Relaxed structures from a DFT study of interstitial H in amorphous InGaZnO4 of low density (4.75 g/cm³)

They can include metastable forms and reference structures, such as a clean host or a free molecule. Learned potentials proposed many of the starting structures, and made any amorphous part.

A periodic cell (Ga24HIn24O96Zn24, charge +1), relaxed in HSE06:
169
Lattice="13.7735 0 0 0 13.7735 0 0 0 13.7735" pbc="T T T"
O 8.65 8.438 0.004
O 3.468 9.776 0.098
O 0.905 12.258 0.134
Ga 13.128 1.533 0.246
O 11.935 0.149 0.314
O 8.608 2.202 0.377
O 2.514 7.063 0.365
O 5.696 7.755 0.411
O 5.438 2.792 0.557
O 9.869 5.396 0.618
Ga 1.876 10.768 0.615
Ga 2.501 5.24 0.727
In 10.584 8.978 0.66
Zn 4.742 1.012 0.798
Ga 7.478 7.181 0.811
Zn 12.559 12.129 0.772
Zn 7.031 12.684 0.921
O 3.015 0.275 1.005
O 6.789 10.838 0.962
O 12.338 4.902 1.378
O 7.228 5.365 1.449
In 4.016 7.735 1.641
Zn 5.575 4.247 1.806
O 8.773 13.377 1.759
O 3.986 5.346 1.9
O 13.338 2.098 1.973
O 6.065 0.303 2.113
Ga 10.892 5.845 2.08
In 7.902 1.406 2.232
O 1.445 4.611 2.181
Ga 13.524 3.914 2.347
O 11.093 7.628 2.265
O 9.853 10.131 2.283
O 2.335 11.347 2.309
Zn 7.734 9.994 2.384
O 7.684 8.016 2.577
O 11.963 12.511 2.62
O 4.829 9.451 2.826
In 2.433 13.513 2.871
O 7.171 3.126 3.039
In 9.983 12.107 2.981
Zn 12.77 0.41 3.066
Zn 8.102 4.849 3.179
Ga 3.757 10.841 3.312
O 10.011 5.064 3.522
O 3.158 7.437 3.499
Zn 10.107 8.595 3.507
O 3.772 1.375 3.677
In 2.62 5.475 3.691
Ga 5.279 0.288 3.774
O 0.762 0.136 3.865
O 4.153 12.57 3.934
O 8.09 11.051 4.05
O 13.006 4.074 4.101
O 9.59 2.186 4.438
H 1.075 2.479 4.36
Ga 7.549 7.558 4.365
O 6.975 5.861 4.456
In 11.049 3.676 4.633
O 6.816 0.559 4.703
O 3.956 4.172 4.657
In 4.425 8.551 4.719
O 12.213 1.094 4.888
Zn 7.652 2.397 4.867
O 9.75 13.015 4.888
O 9.121 8.267 5.032
Ga 3.385 2.494 5.071
O 3.348 10.273 5.066
Zn 7.803 12.745 5.052
O 1.437 2.576 5.254
Ga 10.479 0.798 5.369
O 1.444 5.73 5.41
O 6.489 8.67 5.547
In 5.556 4.989 5.712
In 0.275 0.598 5.84
In 8.25 9.992 5.886
Zn 3.231 11.908 5.97
O 6.62 3.292 6.081
In 0.132 4.324 6.066
O 4.451 7.006 6.056
O 11.889 3.872 6.526
O 1.883 13.26 6.5
O 3.947 1.72 6.596
Zn 2.71 6.424 6.661
O 7.387 11.788 6.717
O 10.297 1.424 7.12
Zn 5.753 2.098 7.246
In 5.886 7.73 7.447
O 4.327 12.728 7.373
Ga 3.121 0.372 7.553
O 13.374 1.573 7.578
O 6.068 5.548 7.628
O 9.336 9.866 7.646
Ga 11.732 2.451 7.723
O 3.502 4.857 7.669
O 6.849 0.606 7.796
Ga 6.103 12.705 7.766
Zn 8.713 0.852 8.042
O 0.657 4.258 8.17
O 7.718 7.459 8.313
O 2.15 7.154 8.396
O 4.987 8.921 8.85
In 8.572 11.359 8.802
Zn 0.899 2.241 8.894
Ga 2.118 5.234 8.918
Ga 7.401 5.745 8.898
O 2.438 1.115 9.046
O 5.627 2.965 8.991
Ga 4.822 4.624 9.021
Zn 9.097 8.511 9.058
O 9.478 13.107 9.128
O 12.633 6.8 9.247
O 6.563 11.775 9.25
O 11.509 3.184 9.411
O 8.845 4.936 9.491
Zn 3.427 8.17 9.628
In 0.557 7.869 9.752
O 8.392 1.754 9.89
In 13.094 4.808 9.871
O 5.957 5.716 10.111
Ga 6.5 1.896 10.16
Zn 9.638 3.327 10.171
O 3.305 4.434 10.16
In 6.099 10.038 10.237
O 8.272 9.919 10.325
O 5.397 0.425 10.495
O 1.189 5.876 10.525
Zn 3.472 1.037 10.632
O 0.248 2.903 10.628
O 2.011 9.068 10.593
Ga 9.361 0.266 10.661
O 9.606 7.569 10.746
Zn 12.33 2.114 11.043
O 12.983 9.025 10.976
In 11.634 7.411 11.068
O 10.944 0.892 11.262
Zn 8.954 5.783 11.263
O 3.645 7.149 11.418
O 12.053 5.427 11.539
Ga 2.822 5.435 11.637
O 6.527 2.765 11.832
O 6.323 8.626 11.781
O 5.34 11.167 11.835
Zn 8.368 8.695 11.893
Ga 5.032 12.955 11.861
O 3.18 13.238 11.923
O 9.588 4.036 12.04
In 5.653 6.608 12.003
O 3.453 2.275 12.095
Zn 1.578 2.835 12.126
O 8.661 0.035 12.328
Ga 4.885 3.256 12.615
In 2.392 8.47 12.552
O 4.456 5.023 12.718
O 7.571 6.067 12.689
Ga 12.954 9.418 12.781
Zn 7.246 1.275 12.858
O 0.833 1.253 13.007
O 1.801 4.58 12.964
O 11.951 2.608 13.061
O 11.802 7.951 13.114
In 11.404 4.593 13.228
In 10.274 1.018 13.295
Ga 2.007 13.623 13.278
O 5.928 13.679 13.321
In 5.585 9.831 13.449
O 0.838 9.448 13.579
In 8.231 4.268 13.653
O 11.866 10.566 13.711

A periodic cell (Ga24HIn24O96Zn24, charge +1), relaxed in r2SCAN:
169
Lattice="13.7735 0 0 0 13.7735 0 0 0 13.7735" pbc="T T T"
O 8.638 8.465 0.005
O 3.482 9.782 0.104
Ga 13.162 1.556 0.23
O 0.921 12.29 0.169
O 2.533 7.046 0.34
O 8.615 2.199 0.415
O 5.711 7.756 0.399
O 11.949 0.185 0.479
O 5.473 2.821 0.549
O 9.845 5.423 0.61
Ga 1.907 10.784 0.604
Ga 2.546 5.213 0.692
In 10.585 8.976 0.666
Zn 4.785 1.046 0.792
Ga 7.495 7.171 0.804
Zn 12.595 12.129 0.805
Zn 7.047 12.723 0.947
O 3.04 0.332 0.95
O 6.785 10.878 0.99
O 12.312 4.841 1.381
O 7.215 5.373 1.466
In 4.033 7.715 1.637
O 8.82 13.389 1.753
Zn 5.585 4.213 1.886
O 4.014 5.346 1.897
O 13.416 2.079 1.978
O 6.089 0.353 2.138
O 1.464 4.609 2.141
Ga 10.882 5.822 2.082
In 7.965 1.43 2.309
O 11.089 7.611 2.269
O 9.837 10.108 2.293
O 2.388 11.373 2.304
Ga 13.557 3.912 2.368
Zn 7.712 9.996 2.394
O 7.705 8.017 2.579
O 12.02 12.468 2.694
O 4.885 9.438 2.82
In 2.527 13.526 2.815
Zn 12.596 0.521 2.921
In 9.989 12.076 2.993
O 7.112 3.155 3.066
Zn 8.064 4.879 3.202
Ga 3.837 10.851 3.287
O 9.963 5.083 3.531
O 3.13 7.448 3.484
Zn 10.033 8.522 3.49
O 3.701 1.363 3.671
In 2.634 5.453 3.675
H 0.313 12.607 3.719
O 0.653 13.518 3.745
Ga 5.286 0.365 3.803
O 4.222 12.584 3.92
O 8.075 11.078 4.044
O 12.962 4.17 4.071
O 9.571 2.165 4.332
Ga 7.499 7.561 4.372
O 6.896 5.872 4.453
In 11.035 3.701 4.63
O 3.969 4.119 4.621
O 6.835 0.614 4.729
In 4.395 8.544 4.722
O 12.219 1.132 4.79
Zn 7.669 2.456 4.894
O 9.755 13.015 4.89
O 9.081 8.257 5.045
O 3.354 10.306 5.033
Zn 7.797 12.773 5.049
Ga 3.226 2.5 5.085
Ga 10.482 0.814 5.324
O 1.4 2.525 5.371
O 1.457 5.713 5.388
O 6.458 8.695 5.552
In 5.507 4.957 5.75
In 0.301 0.774 5.789
In 8.23 10.005 5.891
Zn 3.28 11.96 5.909
In 0.205 4.2 5.996
O 4.428 6.994 6.062
O 6.744 3.364 6.172
O 1.924 13.355 6.341
O 4.052 1.693 6.501
O 11.911 3.832 6.512
Zn 2.688 6.401 6.649
O 7.388 11.824 6.717
O 10.266 1.452 7.063
Zn 5.788 2.123 7.225
In 5.869 7.739 7.448
O 4.313 12.737 7.368
Ga 3.138 0.425 7.48
O 13.316 1.515 7.619
O 3.511 4.816 7.642
Ga 11.711 2.444 7.728
O 6.054 5.564 7.659
O 9.322 9.869 7.657
O 6.849 0.626 7.836
Ga 6.09 12.728 7.772
Zn 8.716 0.865 8.022
O 0.647 4.236 8.165
O 2.166 7.13 8.392
O 7.69 7.49 8.366
O 4.959 8.953 8.835
In 8.572 11.389 8.806
Zn 0.889 2.244 8.856
Ga 2.114 5.204 8.896
Ga 7.392 5.76 8.932
O 2.453 1.144 8.991
O 5.617 2.952 8.99
Ga 4.822 4.616 9.026
Zn 9.088 8.533 9.081
O 9.501 13.14 9.117
O 12.619 6.806 9.238
O 6.554 11.801 9.259
O 11.477 3.16 9.425
O 8.863 4.97 9.502
Zn 3.432 8.157 9.62
In 0.561 7.861 9.746
In 13.076 4.797 9.85
O 8.418 1.768 9.888
Ga 6.518 1.892 10.151
Zn 9.625 3.349 10.176
O 3.294 4.411 10.154
O 5.957 5.678 10.154
In 6.092 10.047 10.23
O 8.28 9.951 10.346
O 5.402 0.432 10.489
O 1.178 5.864 10.517
Zn 3.483 1.058 10.584
O 0.235 2.885 10.61
O 2.02 9.076 10.578
Ga 9.388 0.282 10.669
O 9.592 7.585 10.761
Zn 12.329 2.079 11.032
O 12.994 9.034 10.983
In 11.632 7.416 11.068
O 10.999 0.807 11.314
Zn 8.953 5.797 11.288
O 3.642 7.139 11.393
O 12.027 5.416 11.523
Ga 2.794 5.432 11.62
O 6.542 2.777 11.829
O 6.322 8.629 11.77
O 5.349 11.182 11.844
Zn 8.363 8.72 11.898
Ga 5.04 12.971 11.86
O 3.18 13.24 11.882
O 9.566 4.024 12.048
In 5.639 6.612 12.028
O 3.462 2.261 12.084
Zn 1.587 2.832 12.074
O 8.658 0.053 12.333
In 2.398 8.469 12.544
Ga 4.888 3.263 12.606
O 4.413 5.022 12.739
O 7.571 6.08 12.706
Ga 12.963 9.427 12.787
Zn 7.254 1.296 12.877
O 1.774 4.561 12.947
O 0.826 1.244 12.95
O 11.949 2.59 13.058
O 11.815 7.953 13.124
In 11.384 4.583 13.225
Ga 2.022 13.637 13.24
In 10.279 0.995 13.343
O 5.937 13.689 13.332
In 5.609 9.844 13.455
O 0.851 9.47 13.583
In 8.196 4.255 13.666
O 11.888 10.585 13.736

A periodic cell (Ga24HIn24O96Zn24, charge +1), relaxed in HSE06:
169
Lattice="13.7735 0 0 0 13.7735 0 0 0 13.7735" pbc="T T T"
O 3.46 9.775 0.116
O 0.93 12.326 0.203
Ga 13.133 1.566 0.281
O 8.621 2.189 0.274
O 2.359 7.154 0.343
O 5.544 2.845 0.416
O 5.65 7.758 0.425
O 11.941 0.181 0.46
O 9.824 5.387 0.637
Ga 1.892 10.808 0.618
In 10.567 9.006 0.665
Zn 4.824 1.096 0.779
Ga 2.24 5.363 0.77
Ga 7.448 7.221 0.811
Zn 12.594 12.137 0.799
Zn 7.029 12.697 0.91
O 3.079 0.367 0.961
O 6.757 10.855 0.989
Zn 5.328 4.591 1.182
O 12.262 4.84 1.425
O 7.139 5.392 1.377
In 3.909 7.799 1.614
O 8.812 13.365 1.703
O 3.806 5.472 1.832
O 13.366 2.079 2.033
O 6.088 0.359 2.146
In 7.954 1.411 2.126
Ga 10.844 5.847 2.1
O 1.312 4.696 2.235
O 11.077 7.637 2.249
O 9.84 10.145 2.294
O 2.387 11.381 2.311
Zn 7.725 10.021 2.401
Ga 13.446 3.898 2.465
O 7.691 8.036 2.568
O 12.025 12.464 2.682
O 4.826 9.436 2.828
In 2.573 13.544 2.81
Zn 12.664 0.477 3.015
In 10.005 12.115 2.984
O 7.403 3.051 3.075
Zn 7.989 4.867 3.125
Ga 3.819 10.866 3.316
O 3.069 7.48 3.49
Zn 10.075 8.57 3.501
O 9.905 5.194 3.567
O 3.712 1.377 3.695
In 2.579 5.498 3.724
Ga 5.297 0.382 3.822
H 0.443 12.573 3.753
O 0.737 13.495 3.764
O 4.227 12.595 3.912
O 8.081 11.088 4.063
O 12.89 4.161 4.168
O 6.893 5.895 4.402
Ga 7.511 7.574 4.357
O 9.729 2.255 4.559
O 3.901 4.165 4.66
In 4.371 8.537 4.717
In 10.946 3.909 4.783
O 9.746 13.106 4.831
O 6.763 0.589 4.857
O 12.322 0.946 4.895
Zn 7.773 2.376 4.868
O 9.079 8.286 5.026
Zn 7.815 12.788 5.049
Ga 3.214 2.514 5.097
O 3.366 10.309 5.059
Ga 10.575 0.825 5.399
O 1.393 2.518 5.42
O 1.415 5.713 5.439
O 6.452 8.69 5.541
In 5.55 4.932 5.66
In 0.35 0.742 5.88
In 8.207 10.013 5.886
O 4.415 6.996 6.048
Zn 3.294 11.941 5.964
O 6.756 3.333 6.074
In 0.199 4.184 6.061
O 1.94 13.319 6.411
O 4.041 1.7 6.507
O 11.912 3.869 6.615
Zn 2.692 6.382 6.678
O 7.425 11.864 6.746
Zn 5.817 2.113 7.145
O 10.355 1.368 7.167
In 5.869 7.701 7.423
O 4.355 12.753 7.383
Ga 3.167 0.427 7.502
O 6.039 5.521 7.581
O 9.309 9.842 7.626
O 13.351 1.543 7.671
O 3.472 4.825 7.696
Ga 11.741 2.446 7.795
Ga 6.12 12.733 7.814
O 6.85 0.659 8.008
Zn 8.772 0.807 8.061
O 0.655 4.249 8.228
O 7.719 7.416 8.258
O 2.154 7.139 8.415
Ga 7.394 5.699 8.832
In 8.586 11.332 8.807
Zn 0.915 2.262 8.906
O 5.613 2.928 8.924
O 5.004 8.889 8.857
O 2.454 1.126 9
Ga 4.82 4.582 8.999
Ga 2.117 5.219 8.959
Zn 9.081 8.472 9.029
O 9.535 13.052 9.128
O 12.631 6.784 9.278
O 6.58 11.75 9.259
O 8.843 4.913 9.448
O 11.5 3.165 9.487
Zn 3.434 8.148 9.617
In 0.559 7.857 9.748
O 8.476 1.696 9.899
In 13.098 4.796 9.912
Ga 6.519 1.737 9.965
O 5.962 5.697 10.062
Zn 9.61 3.313 10.174
O 3.338 4.447 10.207
In 6.099 10.023 10.242
O 8.272 9.881 10.31
O 5.361 0.337 10.455
Zn 3.462 0.985 10.594
O 1.208 5.887 10.562
O 2.023 9.077 10.559
Ga 9.454 0.212 10.662
O 0.254 2.897 10.659
O 9.62 7.556 10.723
O 12.993 9.027 10.977
Zn 12.343 2.08 11.065
In 11.644 7.405 11.088
Zn 8.949 5.777 11.214
O 11.048 0.761 11.316
O 3.658 7.159 11.458
O 6.53 2.658 11.645
O 12.099 5.439 11.605
Ga 2.846 5.457 11.671
O 6.335 8.622 11.788
O 5.33 11.146 11.849
In 5.682 6.607 11.936
Zn 8.384 8.672 11.878
Ga 5.02 12.935 11.872
O 3.164 13.214 11.928
O 3.448 2.248 12.044
O 9.586 4.056 12.025
Zn 1.594 2.846 12.12
O 8.7 13.747 12.309
Ga 4.936 3.2 12.435
In 2.362 8.526 12.518
O 7.582 6.07 12.642
Zn 7.284 1.249 12.728
O 4.577 4.986 12.735
Ga 12.932 9.466 12.768
O 0.834 1.288 13.042
O 1.831 4.586 12.973
O 11.934 2.59 13.082
O 11.786 8.002 13.116
In 11.37 4.574 13.249
In 10.291 0.952 13.311
Ga 2.024 13.671 13.281
O 5.948 13.689 13.309
O 0.828 9.547 13.541
In 5.592 9.818 13.459
In 8.213 4.269 13.63
O 11.852 10.611 13.715
O 8.632 8.457 13.771

A periodic cell (Ga24HIn24O96Zn24, charge +1), relaxed in r2SCAN:
169
Lattice="13.7735 0 0 0 13.7735 0 0 0 13.7735" pbc="T T T"
O 8.619 8.427 0.017
O 1.04 12.268 0.04
O 3.501 9.741 0.102
Ga 13.137 1.497 0.17
O 11.899 0.144 0.264
O 2.542 7.03 0.332
O 5.71 7.733 0.395
O 8.588 2.178 0.47
O 5.288 2.841 0.621
Ga 2.65 5.191 0.638
O 9.885 5.407 0.596
Ga 1.956 10.794 0.576
In 10.56 8.881 0.697
Zn 4.832 1.019 0.837
Ga 7.481 7.132 0.825
Zn 12.17 12.105 0.833
O 2.867 0.591 1.012
H 2.479 1.482 1.047
O 6.779 10.846 0.998
Zn 7.015 12.692 1.024
O 12.376 4.839 1.331
O 7.251 5.338 1.493
In 4.027 7.735 1.633
O 8.726 13.328 1.835
O 13.421 2.041 1.893
O 4.067 5.383 1.907
Zn 5.604 4.191 1.981
O 1.565 4.511 2.083
Ga 10.923 5.743 2.091
O 6.05 0.331 2.173
O 2.528 11.485 2.218
Ga 13.626 3.87 2.283
O 11.08 7.539 2.305
O 9.821 10.048 2.328
In 7.997 1.398 2.42
Zn 7.683 9.944 2.408
O 7.666 7.98 2.593
O 11.796 12.562 2.656
O 4.896 9.457 2.831
Zn 12.689 0.449 2.984
In 2.403 13.509 3.021
O 7.056 3.138 3.091
In 9.853 12.021 3.085
Zn 8.109 4.814 3.23
Ga 3.878 10.892 3.304
O 10.027 4.897 3.484
O 3.118 7.463 3.472
Zn 10.06 8.484 3.529
In 2.648 5.453 3.638
O 3.679 1.395 3.654
Ga 5.249 0.39 3.841
O 0.6 13.739 3.825
O 13.035 4.138 3.987
O 4.198 12.613 3.997
O 8.021 11.053 4.064
O 9.447 2.054 4.245
Ga 7.499 7.524 4.385
In 11.146 3.467 4.511
O 6.948 5.821 4.485
O 3.992 4.133 4.612
O 6.836 0.606 4.709
O 12.078 1.296 4.74
In 4.385 8.546 4.716
Zn 7.624 2.463 4.944
O 3.353 10.311 5.027
O 9.702 12.929 5.017
Ga 3.236 2.525 5.098
O 9.078 8.225 5.064
Zn 7.726 12.751 5.127
Ga 10.398 0.769 5.307
O 1.467 5.746 5.345
O 1.44 2.58 5.47
O 6.458 8.666 5.553
In 0.315 0.798 5.718
In 5.513 4.958 5.769
In 0.2 4.243 5.945
In 8.224 9.97 5.907
Zn 3.226 11.928 5.967
O 4.43 6.992 6.055
O 6.736 3.367 6.241
O 11.92 3.834 6.425
O 1.925 13.349 6.365
O 4.088 1.652 6.464
Zn 2.682 6.408 6.629
O 7.321 11.741 6.747
O 10.222 1.496 7.021
Zn 5.774 2.109 7.277
O 4.282 12.706 7.43
Ga 3.137 0.425 7.472
In 5.855 7.744 7.453
O 13.303 1.506 7.556
Ga 11.707 2.462 7.648
O 3.499 4.817 7.635
O 6.847 0.582 7.74
O 6.035 5.574 7.689
O 9.32 9.856 7.672
Ga 6.06 12.703 7.802
Zn 8.688 0.888 7.989
O 0.626 4.276 8.128
O 2.164 7.145 8.378
O 7.653 7.504 8.421
Zn 0.882 2.26 8.776
O 4.946 8.97 8.831
In 8.562 11.385 8.805
Ga 2.092 5.222 8.875
O 2.474 1.198 8.973
O 5.57 2.944 9.036
Ga 4.795 4.623 9.031
Ga 7.368 5.768 8.97
Zn 9.089 8.526 9.099
O 9.467 13.155 9.085
O 12.602 6.863 9.216
O 11.48 3.204 9.34
O 6.556 11.828 9.313
O 8.838 4.969 9.53
Zn 3.425 8.166 9.619
In 0.551 7.89 9.737
In 13.04 4.83 9.77
O 8.379 1.808 9.856
O 3.258 4.425 10.148
Ga 6.526 1.975 10.228
Zn 9.655 3.351 10.155
O 5.933 5.648 10.19
In 6.098 10.038 10.229
O 8.282 9.95 10.359
O 5.453 0.473 10.511
Zn 3.54 1.119 10.541
O 0.233 2.904 10.541
O 1.144 5.888 10.495
Ga 9.33 0.307 10.624
O 2.015 9.085 10.586
O 9.585 7.574 10.783
Zn 12.329 2.121 10.952
O 13.002 9.033 11.03
In 11.629 7.431 11.072
O 10.927 0.934 11.205
Zn 8.958 5.773 11.314
O 11.968 5.406 11.447
O 3.632 7.138 11.382
Ga 2.743 5.454 11.599
O 6.317 8.613 11.765
O 5.36 11.179 11.847
Ga 5.097 12.971 11.832
O 6.526 2.801 11.93
Zn 8.354 8.704 11.907
O 3.248 13.281 11.852
Zn 1.563 2.869 11.995
O 3.437 2.277 12.073
O 9.575 3.97 12.059
In 5.621 6.6 12.054
O 8.644 0.095 12.305
In 2.38 8.454 12.549
Ga 4.84 3.279 12.654
O 7.559 6.046 12.718
O 4.349 5.038 12.782
Ga 12.969 9.389 12.842
O 0.851 1.267 12.919
Zn 7.241 1.277 12.939
O 1.749 4.567 12.93
O 11.978 2.604 13.004
Ga 1.988 13.614 13.09
In 10.264 1.132 13.241
In 11.428 4.604 13.197
O 11.834 7.894 13.153
In 5.619 9.823 13.448
O 5.91 13.668 13.368
O 0.857 9.456 13.631
In 8.225 4.24 13.688
O 11.814 10.508 13.742

A periodic cell (Ga24HIn24O96Zn24, charge +1), relaxed in HSE06:
169
Lattice="13.7735 0 0 0 13.7735 0 0 0 13.7735" pbc="T T T"
O 8.639 8.423 0.017
O 1.028 12.262 0.024
O 3.489 9.78 0.066
O 11.894 0.148 0.241
Ga 13.123 1.505 0.187
O 2.539 7.055 0.346
O 8.599 2.192 0.449
O 5.703 7.749 0.405
O 5.286 2.839 0.593
O 9.908 5.394 0.604
Ga 1.935 10.791 0.571
Ga 2.576 5.224 0.682
In 10.572 8.883 0.699
Zn 4.82 1.021 0.815
Ga 7.473 7.153 0.819
Zn 12.183 12.11 0.813
O 2.861 0.572 1.024
H 2.457 1.451 1.047
O 6.77 10.837 0.992
Zn 7.005 12.686 1.017
O 12.381 4.847 1.339
O 7.257 5.348 1.471
In 4.037 7.701 1.647
O 13.395 2.048 1.906
Zn 5.606 4.21 1.914
O 4.033 5.368 1.897
O 8.709 13.332 1.856
O 1.523 4.543 2.12
Ga 10.935 5.753 2.099
O 6.037 0.339 2.156
O 2.471 11.468 2.228
Ga 13.596 3.868 2.315
O 11.09 7.547 2.304
O 9.848 10.062 2.325
In 7.976 1.4 2.379
Zn 7.72 9.951 2.388
O 7.656 7.989 2.587
O 11.795 12.57 2.636
O 4.836 9.446 2.833
Zn 12.701 0.44 3.027
In 2.401 13.499 3.026
O 7.092 3.133 3.063
In 9.868 12.036 3.085
Zn 8.113 4.824 3.217
Ga 3.82 10.875 3.307
O 10.033 4.919 3.49
O 3.144 7.426 3.484
Zn 10.107 8.517 3.543
O 3.673 1.377 3.682
In 2.634 5.443 3.666
Ga 5.24 0.368 3.822
O 0.624 13.746 3.85
O 13.01 4.13 4.015
O 4.18 12.597 3.959
O 8.056 11.048 4.061
O 9.482 2.083 4.294
Ga 7.508 7.537 4.375
O 6.952 5.835 4.47
In 11.123 3.5 4.55
O 3.969 4.135 4.641
O 6.823 0.588 4.686
In 4.378 8.547 4.718
O 12.103 1.27 4.78
Zn 7.62 2.438 4.919
O 9.083 8.239 5.049
O 3.328 10.296 5.036
O 9.714 12.95 5.001
Ga 3.228 2.515 5.117
Zn 7.744 12.748 5.115
Ga 10.417 0.778 5.33
O 1.454 5.737 5.364
O 1.431 2.575 5.487
O 6.459 8.666 5.543
In 0.316 0.792 5.742
In 5.526 4.964 5.738
In 8.222 9.97 5.897
In 0.198 4.236 5.966
Zn 3.177 11.888 6.012
O 4.428 7.012 6.06
O 6.703 3.351 6.194
O 11.922 3.83 6.447
O 1.898 13.324 6.404
O 4.059 1.649 6.495
Zn 2.679 6.419 6.641
O 7.316 11.735 6.727
O 10.235 1.478 7.052
Zn 5.77 2.105 7.267
In 5.86 7.741 7.444
O 4.28 12.692 7.426
Ga 3.127 0.403 7.487
O 13.305 1.504 7.576
O 6.038 5.571 7.65
O 6.846 0.57 7.729
Ga 11.713 2.456 7.667
O 3.492 4.848 7.655
O 9.319 9.868 7.652
Ga 6.061 12.691 7.784
Zn 8.69 0.865 8.011
O 0.632 4.28 8.149
O 7.684 7.483 8.345
O 2.146 7.16 8.387
Zn 0.883 2.254 8.797
O 4.974 8.943 8.848
In 8.559 11.369 8.799
Ga 2.094 5.235 8.894
Ga 7.378 5.763 8.915
O 2.466 1.171 8.986
O 5.591 2.96 9.024
Ga 4.802 4.633 9.021
Zn 9.09 8.514 9.071
O 9.456 13.127 9.108
O 12.613 6.849 9.236
O 6.559 11.798 9.282
O 11.488 3.209 9.354
O 8.823 4.956 9.512
Zn 3.414 8.181 9.617
In 0.549 7.885 9.747
In 13.061 4.831 9.792
O 8.377 1.787 9.866
Zn 9.648 3.348 10.15
O 5.944 5.696 10.137
Ga 6.52 1.964 10.211
O 3.278 4.447 10.151
In 6.103 10.036 10.235
O 8.276 9.93 10.333
O 5.45 0.461 10.505
O 1.163 5.895 10.51
Ga 9.335 0.292 10.634
Zn 3.535 1.1 10.55
O 0.237 2.906 10.562
O 2.002 9.081 10.594
O 9.601 7.572 10.767
Zn 12.324 2.128 10.958
O 12.989 9.025 11.022
In 11.633 7.421 11.076
O 10.922 0.938 11.207
Zn 8.95 5.775 11.288
O 3.643 7.165 11.4
O 12.011 5.413 11.475
Ga 2.788 5.468 11.611
O 6.326 8.626 11.781
O 5.373 11.181 11.842
Ga 5.095 12.969 11.832
O 6.518 2.784 11.904
Zn 8.368 8.7 11.902
O 3.248 13.279 11.872
Zn 1.569 2.878 12.018
In 5.644 6.611 12.016
O 3.439 2.283 12.062
O 9.585 3.997 12.051
O 8.659 0.089 12.315
Ga 4.845 3.286 12.63
In 2.386 8.47 12.551
O 4.409 5.05 12.726
O 7.564 6.053 12.707
Ga 12.963 9.39 12.83
Zn 7.248 1.281 12.919
O 1.792 4.582 12.939
O 0.858 1.282 12.965
O 11.965 2.609 13.018
O 11.827 7.904 13.146
Ga 1.973 13.608 13.091
In 10.268 1.132 13.232
In 11.44 4.608 13.203
In 5.601 9.829 13.449
O 5.914 13.672 13.356
O 0.849 9.452 13.619
In 8.257 4.264 13.682
O 11.811 10.505 13.733
